Relaxed structures from a DFT study of the etch step (*O)3SnF + HF(g) + H2O(g) → (*O)2SnF2···*OH + H2O(g) (HF adding across the Sn-O back bond, with H2O as the proton's relay; Sn in place of the reacting Si atom) on α-cristobalite SiO2(101) with 4.9 single silanols per nm²

They can include metastable forms, forms that only their symmetry keeps from distorting, and reference structures, such as a clean host or a free molecule. Many lattices were held, and may come from another functional. Learned potentials proposed many of the starting structures, and made any amorphous part.

A slab (2 F, 18 H, 64 O, 31 Si and 1 Sn atoms), relaxed in r2SCAN+rVV10 with the first 40 atoms held:
116
Lattice="12.8567 0 0 -2.0524 12.6918 0 0 0 25" pbc="T T F"
H 7.08 2.814 6
H 3.353 5.987 6
H -0.375 9.16 6
H 8.755 12.333 6
H 1.73 0.184 6.474
H 10.859 3.357 6.474
H 7.132 6.53 6.474
H 3.405 9.703 6.474
O 5.86 1.102 7.332
O 2.133 4.275 7.332
O 11.262 7.448 7.332
O 7.535 10.621 7.332
Si 6.589 2.542 7.355
Si 2.862 5.715 7.355
Si -0.866 8.888 7.355
Si 8.264 12.061 7.355
Si 2.254 0.295 7.843
O 9.267 0.518 7.774
Si 11.383 3.467 7.843
O 5.539 3.691 7.774
Si 7.656 6.64 7.843
O 1.812 6.864 7.774
Si 3.929 9.813 7.843
O 10.941 10.037 7.774
O 0 2.816 7.898
O 9.129 5.989 7.898
O 5.402 9.162 7.898
O 1.675 12.335 7.898
Si 5.232 0.017 8.345
O 2.383 1.84 8.29
Si 1.505 3.19 8.345
O 11.512 5.013 8.29
Si 10.634 6.363 8.345
O 7.785 8.186 8.29
Si 6.907 9.536 8.345
O 4.058 11.358 8.29
O 7.806 2.577 8.414
O 4.078 5.75 8.414
O 0.351 8.923 8.414
O 9.481 12.096 8.414
Si 9.104 1.716 8.841
Si 1.646 8.064 8.847
Si 10.781 11.24 8.844
O 10.405 2.674 8.868
Si 5.379 4.894 8.855
O 6.684 5.847 8.864
O 2.953 9.015 8.867
O -0.774 12.195 8.864
O 5.254 0.635 9.842
O 1.551 3.892 9.796
O 10.652 7.012 9.823
O 6.946 10.13 9.847
O 8.928 1.099 10.335
O 1.39 7.476 10.327
O 10.575 10.669 10.337
O 5.22 4.312 10.354
O 0.124 2.24 11.189
Si 0.885 3.666 11.239
Si 4.502 0.461 11.262
O 9.119 5.537 11.349
Si 10.002 6.894 11.288
Si 6.297 9.947 11.318
O 1.713 11.705 11.261
O 3.443 1.684 11.449
O 5.503 8.534 11.361
O -0.16 4.852 11.569
O 9.071 8.164 11.602
O 5.347 11.218 11.595
Si 9.535 1.453 11.779
Si 1.951 7.673 11.832
Si -1.736 10.926 11.837
Si 5.681 4.51 11.896
O 3.412 7.015 11.94
O 9.638 3.047 11.99
O -0.311 10.209 12.045
O 10.972 0.797 12.053
O 7.169 3.899 12.146
O -1.527 12.5 12.137
O 2.09 9.241 12.201
Si 12.527 1.163 12.311
Si 8.708 4.332 12.329
O 5.773 6.064 12.308
Si 1.226 10.599 12.348
O 2.031 3.698 12.381
O 11.18 6.856 12.397
Si 4.912 7.433 12.404
O 5.491 0.616 12.53
O 7.444 9.987 12.469
Si 3.317 2.751 12.671
Si -0.372 5.963 12.732
O 4.637 3.676 12.81
O 0.925 6.919 12.841
Si 8.829 9.23 12.805
O 10.051 10.291 12.863
O 8.525 0.872 12.956
Sn 4.89 12.212 13.202
O -0.118 1.8 13.792
O 1.38 11.205 13.85
H 8.642 1.466 13.888
O 8.971 4.703 13.907
O 4.978 7.959 13.924
F 4.108 10.603 14.045
H 0.796 1.77 14.12
O 2.935 1.983 14.06
H 9.871 5.002 14.122
O -0.768 5.232 14.137
H 4.677 8.864 14.098
O 8.68 8.508 14.244
H 3.409 1.164 14.252
H 2.192 10.925 14.297
H -0.325 4.402 14.351
H 8.73 3.172 14.794
H 9.46 8.455 14.799
F 7.06 0.2 15.016
O 8.775 2.208 14.992
H 8.003 1.94 15.511

A slab (2 F, 18 H, 64 O, 31 Si and 1 Sn atoms), relaxed in r2SCAN+rVV10 with the first 40 atoms held:
116
Lattice="12.8567 0 0 -2.0524 12.6918 0 0 0 25" pbc="T T F"
H 7.08 2.814 6
H 3.353 5.987 6
H -0.375 9.16 6
H 8.755 12.333 6
H 1.73 0.184 6.474
H 10.859 3.357 6.474
H 7.132 6.53 6.474
H 3.405 9.703 6.474
O 5.86 1.102 7.332
O 2.133 4.275 7.332
O 11.262 7.448 7.332
O 7.535 10.621 7.332
Si 6.589 2.542 7.355
Si 2.862 5.715 7.355
Si -0.866 8.888 7.355
Si 8.264 12.061 7.355
Si 2.254 0.295 7.843
O 9.267 0.518 7.774
Si 11.383 3.467 7.843
O 5.539 3.691 7.774
Si 7.656 6.64 7.843
O 1.812 6.864 7.774
Si 3.929 9.813 7.843
O 10.941 10.037 7.774
O 0 2.816 7.898
O 9.129 5.989 7.898
O 5.402 9.162 7.898
O 1.675 12.335 7.898
Si 5.232 0.017 8.345
O 2.383 1.84 8.29
Si 1.505 3.19 8.345
O 11.512 5.013 8.29
Si 10.634 6.363 8.345
O 7.785 8.186 8.29
Si 6.907 9.536 8.345
O 4.058 11.358 8.29
O 7.806 2.577 8.414
O 4.078 5.75 8.414
O 0.351 8.923 8.414
O 9.481 12.096 8.414
Si 5.381 4.894 8.849
Si 1.648 8.066 8.846
Si 10.774 11.24 8.846
Si 9.104 1.716 8.86
O 10.408 2.674 8.86
O 6.68 5.852 8.864
O 2.957 9.014 8.871
O -0.772 12.184 8.868
O 5.266 0.602 9.849
O 1.557 3.826 9.83
O 10.709 7.024 9.809
O 6.899 10.151 9.852
O 1.409 7.486 10.336
O 10.506 10.673 10.336
O 8.916 1.142 10.351
O 5.203 4.326 10.35
O 9.197 5.352 11.149
O 0.169 2.089 11.21
Si 10.022 6.735 11.228
O 5.572 8.393 11.247
O 1.645 11.643 11.181
Si 4.513 0.369 11.258
Si 0.909 3.527 11.273
Si 6.225 9.885 11.296
O 3.448 1.594 11.449
O 9.003 7.95 11.547
O -0.138 4.71 11.618
O 5.215 10.99 11.818
Si 9.451 1.383 11.87
Si 5.71 4.456 11.881
Si 1.91 7.652 11.861
Si 11.041 10.82 11.851
O 10.925 0.71 12.015
O 3.394 7.041 12.015
O -0.374 10.108 11.965
O 9.668 2.977 12.14
O 7.202 3.886 12.081
Si 12.453 1.065 12.334
Si 8.75 4.287 12.298
Si 4.93 7.384 12.339
O 2.022 9.214 12.288
Si 1.138 10.566 12.272
O -1.62 12.364 12.294
O 2.046 3.538 12.433
O 5.759 6.006 12.362
O 11.163 6.72 12.373
O 7.449 9.873 12.441
O 5.448 0.427 12.543
Si 3.381 2.648 12.68
Si -0.38 5.847 12.746
O 4.679 3.606 12.788
O 0.894 6.846 12.826
Si 8.806 8.993 12.751
O 10.017 10.051 12.846
O 8.468 0.773 12.944
Sn 4.953 12.247 13.377
H 6.998 10.559 13.579
O -0.234 1.769 13.799
O 8.961 5.009 13.752
O 4.98 8.121 13.809
O 1.304 11.175 13.79
H 1.141 12.121 13.915
O 3.172 1.848 14.096
H 9.844 4.911 14.137
H 4.143 9.705 14.076
H 0.61 1.629 14.245
O -0.736 5.141 14.169
H 8.74 7.308 14.226
O 8.494 8.24 14.151
H -0.4 4.248 14.308
H 5.809 8.079 14.302
O 3.884 10.619 14.328
H 2.904 10.722 14.267
F 6.539 11.033 14.349
H 3.978 1.731 14.614
F 6.634 0.389 15.075

A slab (2 F, 18 H, 64 O, 31 Si and 1 Sn atoms), relaxed in r2SCAN+rVV10 with the first 40 atoms held:
116
Lattice="12.8567 0 0 -2.0524 12.6918 0 0 0 25" pbc="T T F"
H 7.08 2.814 6
H 3.353 5.987 6
H -0.375 9.16 6
H 8.755 12.333 6
H 1.73 0.184 6.474
H 10.859 3.357 6.474
H 7.132 6.53 6.474
H 3.405 9.703 6.474
O 5.86 1.102 7.332
O 2.133 4.275 7.332
O 11.262 7.448 7.332
O 7.535 10.621 7.332
Si 6.589 2.542 7.355
Si 2.862 5.715 7.355
Si -0.866 8.888 7.355
Si 8.264 12.061 7.355
Si 2.254 0.295 7.843
O 9.267 0.518 7.774
Si 11.383 3.467 7.843
O 5.539 3.691 7.774
Si 7.656 6.64 7.843
O 1.812 6.864 7.774
Si 3.929 9.813 7.843
O 10.941 10.037 7.774
O 0 2.816 7.898
O 9.129 5.989 7.898
O 5.402 9.162 7.898
O 1.675 12.335 7.898
Si 5.232 0.017 8.345
O 2.383 1.84 8.29
Si 1.505 3.19 8.345
O 11.512 5.013 8.29
Si 10.634 6.363 8.345
O 7.785 8.186 8.29
Si 6.907 9.536 8.345
O 4.058 11.358 8.29
O 7.806 2.577 8.414
O 4.078 5.75 8.414
O 0.351 8.923 8.414
O 9.481 12.096 8.414
Si 5.38 4.892 8.847
Si 1.653 8.067 8.849
Si 9.104 1.715 8.863
O 10.407 2.673 8.864
O 6.679 5.851 8.866
O 2.955 9.022 8.868
Si 10.778 11.238 8.851
O -0.774 12.19 8.866
O 5.231 0.619 9.842
O 1.547 3.879 9.803
O 10.672 7.02 9.817
O 6.896 10.19 9.822
O 5.2 4.293 10.336
O 10.558 10.657 10.343
O 8.92 1.146 10.368
O 1.469 7.496 10.353
Si 4.448 0.443 11.241
O 0.192 2.166 11.21
Si 0.891 3.624 11.249
O 9.153 5.404 11.211
Si 9.979 6.793 11.25
O 5.514 8.45 11.201
O 1.601 11.712 11.239
Si 6.203 9.933 11.256
O 3.416 1.687 11.427
O -0.173 4.797 11.576
O 8.983 8.023 11.568
O 5.112 11.04 11.647
Si 9.491 1.4 11.873
Si 5.692 4.458 11.869
Si 1.926 7.706 11.89
Si 11.041 10.853 11.875
O 10.974 0.781 12.025
O 7.176 3.876 12.106
O -0.378 10.148 12.105
O 9.63 2.993 12.153
O 3.407 7.112 12.156
O -1.599 12.412 12.238
Si 12.509 1.124 12.333
Si 8.716 4.308 12.332
O 5.776 6.027 12.265
Si 4.975 7.416 12.319
O 2.027 9.273 12.287
O 2.041 3.703 12.39
O 11.132 6.782 12.389
O 7.372 9.964 12.387
Si 1.144 10.629 12.352
O 5.435 0.562 12.501
Si 3.315 2.737 12.666
Si -0.402 5.913 12.731
Si 8.704 9.119 12.726
O 4.642 3.657 12.798
O 0.873 6.911 12.828
O 9.962 10.131 12.847
O 8.569 0.702 12.982
Sn 4.937 12.302 13.159
O -0.132 1.799 13.802
O 8.925 4.974 13.806
O 5.273 8.1 13.8
O 1.388 11.38 13.781
O 2.951 1.954 14.049
H 0.78 1.76 14.131
O -0.743 5.185 14.147
H 6.202 8.018 14.089
O 8.328 8.351 14.121
H 4.973 9.623 14.09
H 3.443 1.14 14.217
H 9.823 4.91 14.162
H -0.356 4.315 14.302
H 8.776 7.516 14.304
O 4.883 10.583 14.393
H 1.386 10.885 14.605
F 6.561 0.361 14.961
H 4.293 10.654 15.177
H 3.644 12.243 15.831
F 3.208 11.457 16.206

A slab (2 F, 18 H, 64 O, 31 Si and 1 Sn atoms), relaxed in r2SCAN+rVV10 with the first 40 atoms held:
116
Lattice="12.8567 0 0 -2.0524 12.6918 0 0 0 25" pbc="T T F"
H 7.08 2.814 6
H 3.353 5.987 6
H -0.375 9.16 6
H 8.755 12.333 6
H 1.73 0.184 6.474
H 10.859 3.357 6.474
H 7.132 6.53 6.474
H 3.405 9.703 6.474
O 5.86 1.102 7.332
O 2.133 4.275 7.332
O 11.262 7.448 7.332
O 7.535 10.621 7.332
Si 6.589 2.542 7.355
Si 2.862 5.715 7.355
Si -0.866 8.888 7.355
Si 8.264 12.061 7.355
Si 2.254 0.295 7.843
O 9.267 0.518 7.774
Si 11.383 3.467 7.843
O 5.539 3.691 7.774
Si 7.656 6.64 7.843
O 1.812 6.864 7.774
Si 3.929 9.813 7.843
O 10.941 10.037 7.774
O 0 2.816 7.898
O 9.129 5.989 7.898
O 5.402 9.162 7.898
O 1.675 12.335 7.898
Si 5.232 0.017 8.345
O 2.383 1.84 8.29
Si 1.505 3.19 8.345
O 11.512 5.013 8.29
Si 10.634 6.363 8.345
O 7.785 8.186 8.29
Si 6.907 9.536 8.345
O 4.058 11.358 8.29
O 7.806 2.577 8.414
O 4.078 5.75 8.414
O 0.351 8.923 8.414
O 9.481 12.096 8.414
Si 5.381 4.894 8.849
Si 1.649 8.066 8.846
Si 10.773 11.239 8.849
Si 9.105 1.716 8.856
O 10.408 2.674 8.862
O 6.681 5.85 8.865
O 2.954 9.018 8.871
O -0.772 12.185 8.868
O 1.562 3.838 9.823
O 10.693 7.023 9.813
O 6.9 10.176 9.828
O 5.26 0.595 9.859
O 8.915 1.137 10.347
O 1.429 7.48 10.338
O 10.515 10.678 10.343
O 5.204 4.321 10.351
O 0.194 2.092 11.204
O 9.198 5.364 11.175
Si 10.016 6.757 11.246
O 5.572 8.391 11.197
O 1.639 11.653 11.212
Si 4.508 0.377 11.271
Si 0.91 3.541 11.263
Si 6.25 9.879 11.277
O 3.454 1.606 11.471
O -0.148 4.712 11.606
O 9.013 7.965 11.593
O 5.165 10.969 11.72
Si 9.47 1.381 11.855
Si 5.717 4.466 11.879
Si 1.922 7.648 11.865
Si 11.026 10.822 11.867
O 10.944 0.723 12.001
O -0.384 10.111 11.995
O 9.662 2.972 12.136
O 7.202 3.881 12.089
O 3.41 7.056 12.052
Si 12.471 1.073 12.328
Si 8.75 4.288 12.308
O 5.773 6.016 12.345
Si 4.958 7.404 12.32
O 2.017 9.213 12.286
Si 1.129 10.56 12.286
O -1.608 12.371 12.298
O 2.051 3.574 12.418
O 11.174 6.726 12.378
O 7.426 9.902 12.391
O 5.45 0.44 12.567
Si 3.376 2.68 12.683
Si -0.377 5.845 12.74
O 4.683 3.623 12.798
O 0.906 6.833 12.824
Si 8.743 9.054 12.761
O 8.495 0.746 12.934
O 9.997 10.074 12.862
Sn 4.981 12.2 13.25
O -0.221 1.788 13.791
O 8.96 4.971 13.777
O 5.061 8.159 13.781
O 1.336 11.153 13.81
H 1.154 12.093 13.947
H 4.206 9.683 14.029
O 3.135 1.894 14.104
H 9.859 4.915 14.133
H 0.634 1.671 14.223
O -0.725 5.127 14.161
H 5.953 8.241 14.153
O 8.402 8.298 14.162
H 2.947 10.697 14.201
H -0.412 4.22 14.272
H 8.723 7.394 14.266
O 3.93 10.603 14.265
H 3.907 1.848 14.679
F 6.495 11.251 14.816
F 6.88 0.238 15.097
H 6.021 11.893 15.362

A slab (2 F, 18 H, 64 O, 31 Si and 1 Sn atoms), relaxed in r2SCAN+rVV10 with the first 40 atoms held:
116
Lattice="12.8567 0 0 -2.0524 12.6918 0 0 0 25" pbc="T T F"
H 7.08 2.814 6
H 3.353 5.987 6
H -0.375 9.16 6
H 8.755 12.333 6
H 1.73 0.184 6.474
H 10.859 3.357 6.474
H 7.132 6.53 6.474
H 3.405 9.703 6.474
O 5.86 1.102 7.332
O 2.133 4.275 7.332
O 11.262 7.448 7.332
O 7.535 10.621 7.332
Si 6.589 2.542 7.355
Si 2.862 5.715 7.355
Si -0.866 8.888 7.355
Si 8.264 12.061 7.355
Si 2.254 0.295 7.843
O 9.267 0.518 7.774
Si 11.383 3.467 7.843
O 5.539 3.691 7.774
Si 7.656 6.64 7.843
O 1.812 6.864 7.774
Si 3.929 9.813 7.843
O 10.941 10.037 7.774
O 0 2.816 7.898
O 9.129 5.989 7.898
O 5.402 9.162 7.898
O 1.675 12.335 7.898
Si 5.232 0.017 8.345
O 2.383 1.84 8.29
Si 1.505 3.19 8.345
O 11.512 5.013 8.29
Si 10.634 6.363 8.345
O 7.785 8.186 8.29
Si 6.907 9.536 8.345
O 4.058 11.358 8.29
O 7.806 2.577 8.414
O 4.078 5.75 8.414
O 0.351 8.923 8.414
O 9.481 12.096 8.414
Si 9.1 1.713 8.844
Si 5.38 4.894 8.846
Si 10.777 11.239 8.848
O 10.404 2.672 8.869
O 6.685 5.846 8.866
Si 1.653 8.066 8.855
O 2.954 9.021 8.865
O -0.775 12.193 8.865
O 5.26 0.642 9.834
O 1.563 3.861 9.816
O 10.643 7.002 9.826
O 6.921 10.182 9.82
O 8.891 1.097 10.331
O 5.213 4.301 10.338
O 10.549 10.677 10.343
O 1.47 7.494 10.356
Si 4.511 0.431 11.246
O 0.173 2.179 11.214
O 1.685 11.695 11.214
Si 0.918 3.614 11.269
Si 10.027 6.87 11.305
O 5.555 8.517 11.301
Si 6.265 9.983 11.284
O 9.191 5.48 11.397
O 3.46 1.663 11.453
O -0.116 4.804 11.613
O 9.049 8.103 11.62
O 5.227 11.167 11.601
Si 9.534 1.366 11.78
Si -1.749 10.86 11.85
O 10.995 0.709 11.917
Si 5.719 4.492 11.861
Si 1.999 7.697 11.878
O 9.669 2.965 12.032
O -0.312 10.146 11.985
O 7.198 3.847 12.081
O 3.474 7.078 12.07
O -1.519 12.428 12.217
Si 12.514 1.091 12.293
Si 8.737 4.254 12.318
O 5.834 6.046 12.267
O 2.097 9.265 12.267
Si 1.202 10.607 12.322
O 2.054 3.615 12.43
O 11.233 6.851 12.377
Si 5.021 7.443 12.392
O 7.46 10.051 12.382
O 5.493 0.561 12.511
Si 3.383 2.722 12.682
Si -0.334 5.951 12.744
O 4.686 3.675 12.8
O 0.971 6.897 12.846
Si 8.776 9.205 12.789
O 10.058 10.191 12.875
O 8.623 0.768 12.991
Sn 4.96 12.266 13.218
O -0.262 1.74 13.788
O 1.378 11.228 13.813
O 8.901 4.589 13.933
O 5.309 7.983 13.893
H 1.071 12.131 13.952
O 3.157 1.933 14.1
H 5.085 8.907 14.105
H 8.772 1.624 14.156
H 9.748 4.981 14.201
O -0.741 5.242 14.157
O 8.564 8.501 14.229
H 0.551 1.58 14.281
H -0.285 4.425 14.383
H 7.657 8.234 14.428
F 4.999 10.689 14.354
H 3.971 1.696 14.56
H 8.621 3.182 14.736
F 6.723 0.612 14.912
O 8.615 2.212 15.02
H 7.707 1.857 15.243

A slab (2 F, 16 H, 63 O, 31 Si and 1 Sn atoms), relaxed in r2SCAN+rVV10 with the first 40 atoms held:
113
Lattice="12.8567 0 0 -2.0524 12.6918 0 0 0 25" pbc="T T F"
H 7.08 2.814 6
H 3.353 5.987 6
H -0.375 9.16 6
H 8.755 12.333 6
H 1.73 0.184 6.474
H 10.859 3.357 6.474
H 7.132 6.53 6.474
H 3.405 9.703 6.474
O 5.86 1.102 7.332
O 2.133 4.275 7.332
O 11.262 7.448 7.332
O 7.535 10.621 7.332
Si 6.589 2.542 7.355
Si 2.862 5.715 7.355
Si -0.866 8.888 7.355
Si 8.264 12.061 7.355
Si 2.254 0.295 7.843
O 9.267 0.518 7.774
Si 11.383 3.467 7.843
O 5.539 3.691 7.774
Si 7.656 6.64 7.843
O 1.812 6.864 7.774
Si 3.929 9.813 7.843
O 10.941 10.037 7.774
O 0 2.816 7.898
O 9.129 5.989 7.898
O 5.402 9.162 7.898
O 1.675 12.335 7.898
Si 5.232 0.017 8.345
O 2.383 1.84 8.29
Si 1.505 3.19 8.345
O 11.512 5.013 8.29
Si 10.634 6.363 8.345
O 7.785 8.186 8.29
Si 6.907 9.536 8.345
O 4.058 11.358 8.29
O 7.806 2.577 8.414
O 4.078 5.75 8.414
O 0.351 8.923 8.414
O 9.481 12.096 8.414
Si 5.378 4.892 8.848
Si 10.78 11.238 8.85
Si 9.103 1.715 8.859
O 10.407 2.666 8.868
O 6.675 5.856 8.862
Si 1.65 8.064 8.852
O 2.954 9.024 8.865
O -0.772 12.19 8.863
O 5.275 0.612 9.85
O 1.559 3.9 9.79
O 10.634 7.042 9.81
O 6.93 10.159 9.834
O 5.203 4.286 10.329
O 1.458 7.49 10.347
O 10.567 10.668 10.342
O 8.896 1.087 10.354
H 5.593 12.038 10.773
O 0.169 2.229 11.183
Si 0.891 3.674 11.236
Si 4.499 0.495 11.27
O 9.115 5.498 11.263
Si 9.968 6.87 11.271
Si 6.295 9.976 11.3
O 1.675 11.759 11.284
O 3.481 1.746 11.447
O 5.373 8.669 11.398
O 5.37 11.377 11.457
O -0.157 4.859 11.551
O 9.004 8.124 11.612
Si 9.502 1.446 11.848
Si 5.696 4.535 11.853
Si 1.936 7.708 11.881
Si 11.089 10.913 11.856
O 10.978 0.816 11.992
O 9.622 3.046 12
O 7.164 3.917 12.102
O 5.796 6.122 12.149
O 3.401 7.083 12.119
O -0.332 10.207 12.064
O 2.06 9.284 12.237
O -1.557 12.484 12.167
Si 12.517 1.169 12.3
Si 8.707 4.342 12.33
O 2.035 3.73 12.378
O 11.151 6.841 12.371
Si 4.942 7.461 12.423
O 7.429 10.038 12.427
Si 1.195 10.644 12.356
O 5.52 0.634 12.502
Si 3.338 2.814 12.675
Si -0.401 5.958 12.724
O 4.638 3.768 12.804
O 0.876 6.951 12.839
Si 8.786 9.208 12.807
O 10.023 10.242 12.863
O 8.59 0.796 12.991
Sn 4.952 12.466 13.384
O -0.138 1.827 13.775
O 8.908 4.857 13.846
O 1.43 11.335 13.813
O 5.275 7.903 13.941
F 4.864 10.594 13.883
H 0.763 1.774 14.131
O 2.98 2.053 14.068
O -0.757 5.211 14.123
H 9.808 5.017 14.162
H 5.084 8.825 14.172
H -0.375 4.34 14.284
O 8.643 8.536 14.261
H 3.586 1.368 14.374
H 7.855 8.013 14.444
H 1.38 10.779 14.594
F 6.648 0.347 15.168

A slab (2 F, 16 H, 63 O, 31 Si and 1 Sn atoms), relaxed in r2SCAN+rVV10 with the first 40 atoms held:
113
Lattice="12.8567 0 0 -2.0524 12.6918 0 0 0 25" pbc="T T F"
H 7.08 2.814 6
H 3.353 5.987 6
H -0.375 9.16 6
H 8.755 12.333 6
H 1.73 0.184 6.474
H 10.859 3.357 6.474
H 7.132 6.53 6.474
H 3.405 9.703 6.474
O 5.86 1.102 7.332
O 2.133 4.275 7.332
O 11.262 7.448 7.332
O 7.535 10.621 7.332
Si 6.589 2.542 7.355
Si 2.862 5.715 7.355
Si -0.866 8.888 7.355
Si 8.264 12.061 7.355
Si 2.254 0.295 7.843
O 9.267 0.518 7.774
Si 11.383 3.467 7.843
O 5.539 3.691 7.774
Si 7.656 6.64 7.843
O 1.812 6.864 7.774
Si 3.929 9.813 7.843
O 10.941 10.037 7.774
O 0 2.816 7.898
O 9.129 5.989 7.898
O 5.402 9.162 7.898
O 1.675 12.335 7.898
Si 5.232 0.017 8.345
O 2.383 1.84 8.29
Si 1.505 3.19 8.345
O 11.512 5.013 8.29
Si 10.634 6.363 8.345
O 7.785 8.186 8.29
Si 6.907 9.536 8.345
O 4.058 11.358 8.29
O 7.806 2.577 8.414
O 4.078 5.75 8.414
O 0.351 8.923 8.414
O 9.481 12.096 8.414
Si 5.379 4.893 8.847
Si 9.101 1.714 8.858
O 10.407 2.664 8.868
O 6.675 5.856 8.862
Si 1.65 8.064 8.856
O 2.955 9.024 8.864
Si 10.779 11.239 8.85
O -0.772 12.19 8.863
O 5.292 0.618 9.845
O 1.566 3.873 9.806
O 10.641 7.04 9.81
O 6.926 10.161 9.833
O 8.874 1.087 10.349
O 5.204 4.286 10.328
O 10.549 10.687 10.347
O 1.465 7.499 10.355
H 5.536 12.002 10.778
O 0.165 2.196 11.19
O 1.684 11.728 11.233
Si 4.51 0.461 11.255
Si 0.906 3.632 11.255
O 9.142 5.473 11.255
Si 9.985 6.851 11.274
Si 6.309 9.966 11.305
O 3.484 1.706 11.449
O 5.398 8.651 11.403
O 5.365 11.35 11.482
O -0.126 4.826 11.584
O 9.014 8.096 11.622
Si 9.497 1.424 11.836
Si 5.715 4.527 11.847
O 10.966 0.767 11.938
Si 1.946 7.714 11.891
Si 11.093 10.895 11.859
O 9.641 3.022 12.003
O -0.321 10.197 12.012
O 7.181 3.902 12.083
O 3.413 7.082 12.117
O 5.807 6.108 12.163
O -1.557 12.463 12.22
Si 12.489 1.138 12.294
Si 8.726 4.321 12.322
O 2.073 9.287 12.255
Si 1.197 10.639 12.344
O 2.042 3.64 12.411
O 11.172 6.817 12.367
Si 4.954 7.451 12.431
O 7.455 10.031 12.417
O 5.526 0.587 12.489
Si 3.381 2.77 12.679
Si -0.378 5.943 12.738
O 4.663 3.747 12.801
O 0.894 6.939 12.842
Si 8.796 9.186 12.812
O 10.045 10.206 12.87
O 8.596 0.788 12.995
Sn 4.96 12.462 13.407
O -0.241 1.817 13.771
O 8.912 4.836 13.84
O 1.412 11.248 13.831
O 5.286 7.892 13.949
F 4.985 10.613 13.966
H 1.143 12.158 13.999
O 3.157 1.958 14.082
O -0.738 5.208 14.142
H 9.805 5.015 14.164
H 5.072 8.803 14.199
H 0.576 1.653 14.255
H -0.38 4.326 14.291
O 8.632 8.519 14.265
H 7.819 8.035 14.451
H 3.914 1.92 14.677
F 6.588 0.441 15.145

A slab (2 F, 16 H, 63 O, 31 Si and 1 Sn atoms), relaxed in r2SCAN+rVV10 with the first 40 atoms held:
113
Lattice="12.8567 0 0 -2.0524 12.6918 0 0 0 25" pbc="T T F"
H 7.08 2.814 6
H 3.353 5.987 6
H -0.375 9.16 6
H 8.755 12.333 6
H 1.73 0.184 6.474
H 10.859 3.357 6.474
H 7.132 6.53 6.474
H 3.405 9.703 6.474
O 5.86 1.102 7.332
O 2.133 4.275 7.332
O 11.262 7.448 7.332
O 7.535 10.621 7.332
Si 6.589 2.542 7.355
Si 2.862 5.715 7.355
Si -0.866 8.888 7.355
Si 8.264 12.061 7.355
Si 2.254 0.295 7.843
O 9.267 0.518 7.774
Si 11.383 3.467 7.843
O 5.539 3.691 7.774
Si 7.656 6.64 7.843
O 1.812 6.864 7.774
Si 3.929 9.813 7.843
O 10.941 10.037 7.774
O 0 2.816 7.898
O 9.129 5.989 7.898
O 5.402 9.162 7.898
O 1.675 12.335 7.898
Si 5.232 0.017 8.345
O 2.383 1.84 8.29
Si 1.505 3.19 8.345
O 11.512 5.013 8.29
Si 10.634 6.363 8.345
O 7.785 8.186 8.29
Si 6.907 9.536 8.345
O 4.058 11.358 8.29
O 7.806 2.577 8.414
O 4.078 5.75 8.414
O 0.351 8.923 8.414
O 9.481 12.096 8.414
Si 9.106 1.722 8.837
Si 10.775 11.237 8.848
O 10.409 2.675 8.869
Si 5.378 4.891 8.855
O 6.681 5.846 8.863
Si 1.651 8.064 8.856
O 2.955 9.02 8.865
O -0.774 12.187 8.867
O 5.264 0.625 9.847
O 1.54 3.873 9.804
O 10.679 7.029 9.811
O 6.923 10.155 9.837
O 8.937 1.144 10.349
O 5.208 4.283 10.343
O 10.499 10.674 10.334
O 1.462 7.485 10.352
O 0.167 2.181 11.222
O 9.125 5.456 11.203
Si 9.987 6.827 11.245
Si 4.517 0.433 11.268
Si 0.893 3.63 11.254
O 5.578 8.423 11.282
Si 6.276 9.885 11.294
O 1.724 11.682 11.257
O 3.448 1.645 11.459
O -0.169 4.798 11.589
O 9.013 8.065 11.573
O 5.222 11.053 11.633
Si 9.548 1.491 11.789
Si 11.053 10.862 11.842
Si 5.686 4.455 11.883
Si 1.944 7.699 11.888
O -0.359 10.17 11.942
O 10.962 0.813 12.106
O 9.655 3.058 12.107
O 7.183 3.874 12.115
O 3.42 7.093 12.11
O -1.598 12.424 12.208
Si 8.706 4.362 12.32
O 5.77 6.008 12.292
O 2.021 9.263 12.272
Si 1.14 10.614 12.339
Si 12.532 1.132 12.356
O 2.056 3.686 12.379
O 11.136 6.786 12.382
Si 4.973 7.411 12.407
O 7.437 9.985 12.428
O 5.521 0.594 12.533
Si 3.321 2.712 12.679
Si -0.394 5.926 12.733
O 4.652 3.622 12.81
O 0.89 6.899 12.829
Si 8.767 9.132 12.768
O 8.482 0.807 12.878
O 10.021 10.151 12.864
Sn 4.798 12.056 13.231
H 8.745 0.887 13.813
O -0.105 1.784 13.828
O 8.953 4.969 13.809
O 1.133 11.298 13.814
O 5.149 8.044 13.883
H 0.813 1.773 14.147
O 2.917 1.933 14.056
H 9.875 4.966 14.113
O -0.778 5.211 14.148
H 3.239 1.027 14.158
H 6.043 8.115 14.24
O 8.448 8.37 14.167
F 3.677 10.785 14.174
H 8.852 7.51 14.327
H 1.955 11.1 14.299
H -0.308 4.406 14.388
F 5.604 12.483 14.937
